Relaxed structures from a DFT study of these cases:
- an As dangling bond (backed by two Ga and one In) with added F near the interface of Al2O3 on In0.5Ga0.5As(110)
- an As dangling bond (backed by two Ga and one In) near the interface of Al2O3 on In0.5Ga0.5As(110)

They can include metastable forms and reference structures, such as a clean host or a free molecule. Learned potentials proposed many of the starting structures, and made any amorphous part.

A periodic cell (Al60As54FGa30H3In24O90, charge -1, net moment 1 μB), relaxed in HSE06:
262
Lattice="11.849 0 0 0 12.4576 0 0.4713 -0.3127 30.4117" pbc="T T T"
As 1.721 4.151 0.191
As 1.701 8.25 0.216
As 1.726 0.026 0.312
As 7.045 0.54 0.342
As 7.433 8.427 0.251
As 7.785 4.214 0.408
F 9.466 11.72 0.379
Ga 3.161 6.213 0.529
Ga 8.845 6.472 0.627
Ga 8.984 1.913 0.678
Ga 9.307 9.831 0.818
Ga 2.826 10.323 0.826
Ga 2.844 2.139 0.951
In 0.225 4.12 2.35
In 6.141 4.194 2.487
As 10.447 6.202 2.526
In 0.378 8.148 2.47
In 6.102 8.279 2.506
In 0.226 12.386 2.481
In 6.039 0.018 2.638
As 10.489 2.016 2.607
As 4.501 6.215 2.623
As 4.507 10.361 2.626
As 4.513 2.135 2.732
As 10.627 10.206 2.801
As 1.768 -0.022 4.632
Ga 9.077 2.035 4.648
As 7.706 4.108 4.609
As 1.704 4.152 4.587
Ga 9.086 6.183 4.625
As 7.684 8.243 4.616
As 7.721 12.396 4.645
Ga 3.084 2.1 4.738
Ga 3.177 6.164 4.684
As 1.818 8.235 4.651
Ga 9.067 10.291 4.714
Ga 3.131 10.352 4.676
In 0.166 -0.032 6.694
In 6.1 -0.035 6.714
As 10.417 2.037 6.737
In 0.152 4.122 6.686
In 6.121 4.1 6.704
As 10.41 6.192 6.727
In 6.093 8.247 6.7
In 0.165 8.257 6.676
As 4.513 10.338 6.725
As 4.495 2.043 6.777
As 4.515 6.16 6.755
As 10.43 10.34 6.764
As 1.744 -0.04 8.789
As 7.67 -0.032 8.818
Ga 3.109 2.042 8.834
Ga 9.053 2.034 8.809
As 1.729 4.109 8.79
As 7.685 4.105 8.81
Ga 3.106 6.18 8.783
Ga 9.046 6.189 8.805
As 1.743 8.262 8.768
As 7.681 8.263 8.792
Ga 3.116 10.34 8.765
Ga 9.04 10.348 8.801
As 4.485 6.174 10.831
In 11.998 8.27 10.849
As 4.504 10.336 10.804
In 6.061 -0.021 10.891
In 12 -0.04 10.868
As 4.459 2.038 10.92
As 10.394 2.034 10.901
In 6.073 4.099 10.877
In 12.001 4.099 10.887
As 10.408 6.181 10.892
In 6.073 8.246 10.856
As 10.388 10.344 10.864
As 1.764 -0.075 12.94
Ga 3.123 6.184 12.877
As 1.766 8.27 12.904
Ga 3.172 10.336 12.868
Ga 8.926 10.366 12.86
As 7.591 -0.003 13.01
Ga 3.123 2.015 13.022
Ga 8.995 2.037 12.963
As 1.769 4.104 12.96
As 7.617 4.116 12.997
Ga 9.007 6.179 12.95
As 7.624 8.239 12.963
In 11.859 -0.105 14.882
In 11.936 8.326 14.916
As 10.27 10.303 14.874
As 4.58 10.397 14.89
As 10.463 2.057 14.971
In 12.04 4.115 15.04
As 4.387 6.176 14.99
As 10.424 6.18 14.997
In 6.01 8.227 15.045
In 6.007 4.1 15.097
As 4.463 2.014 15.155
In 6.232 0.005 15.302
Ga 2.607 6.464 16.695
Ga 3.001 10.285 16.738
As 1.633 -0.087 16.916
Ga 8.913 10.29 16.935
Ga 2.808 2.041 17.018
As 7.898 3.873 16.963
Ga 8.998 6.062 17.01
As 1.344 8.477 17.129
As 7.551 8.102 17.191
Ga 9.551 1.811 17.27
As 1.488 4.264 17.325
As 7.796 0.007 17.439
H 3.925 10.339 18.023
H 7.11 4.001 18.249
O 3.575 6.665 18.336
O 10.304 9.993 18.305
O 10.763 2.821 18.441
O 3.388 1.465 18.889
O 9.948 5.554 18.852
O 10.465 0.48 19.027
O 4.971 4.082 19.142
Al 11.307 4.431 19.067
Al 10.959 11.344 19.224
Al 2.086 0.15 19.285
Al 3.787 5.309 19.41
Al 3.842 7.878 19.583
O 5.137 9.063 19.642
Al 7.006 8.468 19.651
Al 9.706 9.115 19.74
O 8.019 9.89 19.715
O 0.775 11.185 19.722
Al 11.151 1.82 19.943
O 8.725 7.674 19.883
Al 4 2.698 19.986
O 6.234 11.581 20.107
O 2.77 4.104 20.227
Al 8.975 6.039 20.248
O 1.09 1.371 20.257
O 2.271 8.385 20.344
O 3.174 11.294 20.271
O 5.911 2.313 20.43
Al 6.215 4.032 20.413
O 0.705 5.723 20.412
Al 4.826 10.641 20.422
O 7.325 5.398 20.541
O 4.515 6.528 20.519
Al 1.858 10.122 20.545
O 10.954 3.61 20.713
O 11.249 8.54 20.67
Al 6.29 0.692 20.795
O 10.044 10.746 20.778
Al 8.058 11.21 20.799
Al 0.765 7.409 20.898
O 8.024 0.54 21.109
O 6.673 7.971 21.424
Al 1.643 4.623 21.485
O 3.522 2.13 21.648
Al 5.911 6.342 21.622
O 10.641 1.2 21.669
Al 1.83 1.778 21.797
O 9.821 5.933 21.85
O 5.419 4.529 21.922
Al 11.143 9.943 21.988
O 5.246 0.42 22.131
O 1.144 9.954 22.149
Al 8.994 1.421 22.229
Al 10.222 4.205 22.213
O 4.943 10.229 22.193
O 7.704 10.512 22.433
O 1.135 3.206 22.513
O 8.741 3.166 22.565
Al 6.414 9.27 22.591
O 2.601 5.459 22.7
O 0.55 7.099 22.705
O 1.355 0.492 22.934
Al 11.419 0.414 23.046
Al 4.771 1.976 22.991
Al 10.611 7.152 22.992
O 5.158 6.614 23.18
O 10.378 8.874 23.183
Al 4.289 5.044 23.343
O 10.999 11.233 23.303
Al 4.728 11.655 23.355
O 8.912 0.45 23.702
O 11.125 4.38 23.695
Al 1.899 9.664 23.726
O 2.865 8.201 23.85
O 6.459 2.041 23.856
Al 1.944 6.629 23.907
O 4.23 3.416 24.02
Al 7.939 11.399 23.991
O 3.994 0.769 24.135
Al 7.623 3.367 24.065
O 3.064 10.967 24.137
O 6.092 8.749 24.216
O 11.141 1.56 24.341
Al 0.445 2.971 24.287
O 6.255 11.795 24.279
Al 4.497 7.653 24.432
Al 2.272 0.477 24.48
O 6.925 4.797 24.613
O 10.093 6.685 24.593
Al 10.684 10.029 24.614
O 3.564 6.017 24.896
O 0.648 9.656 24.927
O 2.004 2.177 24.951
O 8.832 10.276 24.978
Al 6.212 0.851 25.246
Al 9.487 1.285 25.241
Al 11.218 5.324 25.238
O 8.805 2.939 25.313
O 0.888 6.374 25.36
Al 3.647 2.715 25.523
O 12.07 3.829 25.832
Al 6.52 8.504 25.929
O 7.83 0.496 25.987
Al 3.161 10.971 26.016
O 1.894 -0.254 26.052
O 7.496 7.005 26.057
Al 9.245 7.015 26.125
O 4.802 8.096 26.161
O 4.8 11.075 26.235
O 5.034 1.779 26.264
Al 6.831 5.31 26.262
O 10.737 10.306 26.371
Al 3.76 5.57 26.622
O 2.975 3.938 26.689
O 10.198 5.651 26.732
Al 0.569 9.936 26.845
Al 8.977 10.1 26.829
O 10.105 1.487 26.856
O 2.415 9.65 26.895
O 5.348 5.363 27.044
O 7.13 9.787 26.96
Al 8.969 3.054 27.13
Al 1.171 6.779 27.108
Al 1.308 3.638 27.216
O 9.422 8.34 27.252
O 7.725 4.327 27.45
O 2.88 6.914 27.427
O 12.11 8.2 27.54
Al 3.702 8.537 27.535
Al 5.679 10.649 27.659
Al 7.894 0.306 27.829
O 0.923 1.983 27.838
Al 1.67 0.292 27.855
O 0.736 5.233 27.924
Al 4.914 1.202 28.009
O 6.169 -0.14 28.059
O 3.352 0.514 28.096
O 9.078 11.441 28.05
O 12.247 11.454 28.086
Al 11.058 1.885 28.244
O 7.981 2.012 28.198
O 10.361 3.523 28.306
Al 10.848 5.187 28.316
O 4.716 9.501 28.544
Al 10.639 8.154 28.56
Al 6.913 3.329 28.815
O 5.388 2.562 28.949
Al 10.636 11.477 29.093
O 10.476 6.545 29.335
O 10.644 0.849 29.54
O 10.68 9.617 29.477
H 4.72 5.89 29.8

A periodic cell (Al60As54FGa30H3In24O90, charge -2), relaxed in HSE06:
262
Lattice="11.849 0 0 0 12.4576 0 0.4713 -0.3127 30.4117" pbc="T T T"
As 1.63 4.187 0.182
As 1.631 8.313 0.213
As 7.37 8.423 0.219
As 1.637 0.037 0.301
As 7.641 12.426 0.313
As 7.711 4.301 0.438
Ga 3.07 6.259 0.533
Ga 8.83 6.549 0.662
Ga 8.859 10.314 0.721
Ga 2.722 2.155 0.944
Ga 2.744 10.371 0.893
Ga 8.674 2.027 1.131
In 6.085 0.042 2.433
In 0.194 4.223 2.378
In 0.211 8.322 2.421
In 0.138 -0.009 2.465
In 6.067 4.213 2.535
In 6.028 8.305 2.462
As 4.44 2.117 2.645
F 7.408 2.133 2.569
As 4.42 6.251 2.619
As 10.401 6.284 2.566
As 4.469 10.411 2.628
As 10.415 10.359 2.633
As 10.513 2.125 2.721
As 1.706 0.006 4.617
As 7.635 -0.027 4.622
As 1.695 4.19 4.59
As 1.722 8.317 4.6
As 7.634 8.322 4.585
Ga 3.056 2.101 4.679
Ga 8.986 2.093 4.678
As 7.657 4.223 4.666
Ga 3.096 6.247 4.665
Ga 9.027 6.273 4.662
Ga 3.086 10.398 4.67
Ga 9.012 10.385 4.67
In 0.12 0.011 6.686
In 6.064 0.001 6.696
As 4.464 2.086 6.747
In 0.119 4.149 6.671
In 6.064 4.173 6.722
As 4.456 6.234 6.741
As 10.398 6.241 6.738
In 0.138 8.314 6.671
In 6.065 8.299 6.676
As 4.47 10.379 6.724
As 10.389 10.381 6.731
As 10.373 2.078 6.762
As 1.722 -0.004 8.778
As 7.644 0.002 8.808
Ga 3.091 2.077 8.807
Ga 9.03 2.068 8.822
As 1.709 4.145 8.779
As 7.656 4.141 8.822
Ga 3.077 6.224 8.775
Ga 9.029 6.22 8.802
As 1.715 8.303 8.772
As 7.661 8.294 8.775
Ga 3.091 10.375 8.76
Ga 9.016 10.384 8.773
As 4.471 6.2 10.824
In 6.065 8.269 10.841
As 4.495 10.36 10.795
As 10.372 10.371 10.846
In 6.054 0.002 10.884
In 11.989 -0.014 10.858
As 4.45 2.06 10.909
As 10.383 2.06 10.911
In 6.062 4.125 10.889
In 11.994 4.122 10.878
As 10.398 6.202 10.895
In 11.979 8.297 10.851
Ga 8.929 10.377 12.849
As 1.762 -0.064 12.932
Ga 3.119 6.197 12.868
As 1.763 8.284 12.905
Ga 3.173 10.347 12.854
As 7.594 0.011 13.006
Ga 3.127 2.024 13.012
Ga 8.995 2.052 12.966
As 1.772 4.113 12.953
As 7.618 4.133 13.009
Ga 9.016 6.194 12.957
As 7.625 8.25 12.952
In 11.864 -0.103 14.873
In 11.969 8.343 14.943
As 10.279 10.301 14.865
As 4.604 10.404 14.865
As 10.469 2.061 14.972
In 12.055 4.112 15.035
As 4.391 6.172 14.981
As 10.455 6.188 15.004
In 6.017 8.222 15.032
In 6.008 4.095 15.101
As 4.465 2.006 15.161
In 6.253 0.009 15.299
Ga 2.623 6.441 16.693
Ga 3.061 10.318 16.733
As 1.631 -0.099 16.917
Ga 8.93 10.268 16.93
Ga 2.812 2.024 17.03
As 7.908 3.856 16.966
Ga 9.03 6.033 17.007
As 1.417 8.493 17.145
As 7.578 8.068 17.167
Ga 9.568 1.807 17.269
As 1.492 4.243 17.327
As 7.822 -0.006 17.439
H 4.029 10.448 17.984
H 7.136 3.998 18.259
O 3.594 6.592 18.332
O 10.328 9.95 18.287
O 10.793 2.772 18.46
O 3.391 1.418 18.904
O 9.968 5.505 18.862
O 10.465 0.43 19.06
O 4.979 4.013 19.144
Al 11.322 4.386 19.102
Al 10.978 11.296 19.218
Al 2.093 0.102 19.291
Al 3.793 5.235 19.407
Al 3.863 7.8 19.58
Al 7.035 8.402 19.618
O 5.154 8.987 19.579
Al 9.736 9.057 19.719
O 8.045 9.828 19.68
O 0.792 11.132 19.719
O 8.756 7.615 19.876
Al 11.148 1.768 19.974
Al 4.016 2.635 20.01
O 6.266 11.523 20.064
O 2.775 4.039 20.236
O 3.192 11.224 20.239
O 1.095 1.317 20.275
Al 8.995 5.981 20.261
O 2.294 8.307 20.339
Al 4.852 10.574 20.339
O 5.935 2.245 20.412
Al 6.236 3.962 20.404
O 0.706 5.647 20.413
O 7.343 5.332 20.535
O 4.522 6.453 20.519
Al 1.879 10.05 20.517
O 11.293 8.488 20.637
O 10.916 3.555 20.739
Al 6.314 0.625 20.775
O 10.068 10.676 20.761
Al 8.09 11.147 20.768
Al 0.783 7.339 20.901
O 8.04 0.467 21.13
O 6.685 7.895 21.383
Al 1.654 4.561 21.5
Al 5.93 6.266 21.605
O 10.649 1.145 21.702
O 3.534 2.088 21.68
Al 1.838 1.734 21.809
O 5.436 4.452 21.91
O 9.817 5.872 21.878
Al 11.184 9.882 21.963
O 5.232 0.354 22.077
O 1.188 9.892 22.132
O 4.978 10.142 22.103
Al 8.997 1.351 22.265
Al 10.195 4.136 22.256
O 7.751 10.419 22.385
O 1.117 3.155 22.517
Al 6.443 9.201 22.545
O 8.725 3.086 22.611
O 2.624 5.381 22.714
O 0.566 7.011 22.703
O 1.38 0.446 22.956
Al 4.807 1.895 23.018
Al 10.631 7.074 23.02
Al 11.433 0.363 23.08
O 10.417 8.802 23.148
O 5.194 6.532 23.17
Al 4.322 4.967 23.346
O 11.031 11.168 23.278
Al 4.75 11.558 23.261
O 8.934 0.368 23.733
O 11.115 4.334 23.73
Al 1.972 9.591 23.697
O 2.896 8.106 23.802
O 6.442 1.896 23.899
Al 1.965 6.553 23.92
Al 7.962 11.312 23.943
O 4.264 3.352 24.04
O 4.04 0.664 24.127
Al 7.576 3.236 24.128
O 3.202 10.817 24.108
O 6.126 8.675 24.17
O 6.276 11.654 24.181
Al 0.435 2.928 24.316
O 11.152 1.5 24.379
Al 4.524 7.583 24.398
Al 2.312 0.516 24.479
O 6.898 4.697 24.635
O 10.126 6.656 24.64
Al 10.718 9.952 24.573
O 2.043 2.19 24.938
O 3.591 5.958 24.901
O 0.691 9.581 24.865
O 8.867 10.186 24.922
Al 6.052 0.588 25.335
Al 9.432 1.201 25.297
Al 11.233 5.278 25.283
O 8.793 2.864 25.354
O 0.907 6.337 25.385
Al 3.672 2.726 25.573
O 12.089 3.791 25.86
Al 6.555 8.439 25.888
O 2.031 -0.261 26.01
O 7.753 0.417 26.03
Al 3.303 10.978 25.952
O 7.53 6.947 26.051
O 4.833 8.072 26.11
Al 9.277 6.969 26.182
O 4.927 11.38 26.228
O 4.996 1.741 26.307
Al 6.851 5.248 26.273
O 10.786 10.207 26.327
Al 3.775 5.543 26.639
O 2.976 3.928 26.729
O 2.534 9.607 26.74
Al 0.667 9.841 26.732
O 10.207 5.591 26.777
Al 8.988 10.034 26.753
O 10.106 1.447 26.888
O 7.132 9.761 26.885
O 5.368 5.359 27.054
Al 1.176 6.75 27.143
Al 9.002 2.998 27.177
Al 1.305 3.607 27.268
O 9.44 8.313 27.29
O 2.896 6.896 27.422
O 7.749 4.279 27.464
Al 3.739 8.498 27.483
O 12.142 8.199 27.572
Al 5.743 10.683 27.636
Al 1.731 0.242 27.839
O 0.952 1.925 27.812
Al 7.929 0.266 27.904
O 0.582 11.284 27.898
O 9.138 11.406 27.868
O 0.734 5.217 27.951
Al 4.935 1.179 28.066
O 6.208 -0.156 28.196
O 3.385 0.474 28.179
Al 11.089 1.789 28.299
O 8.022 1.975 28.273
O 10.413 3.46 28.363
Al 10.85 5.158 28.386
O 4.733 9.529 28.421
Al 10.657 8.219 28.638
Al 10.79 11.382 28.701
Al 6.944 3.303 28.848
O 5.414 2.553 28.977
O 10.896 0.509 29.39
O 10.5 6.573 29.355
O 10.592 9.77 29.476
H 4.612 5.95 29.788
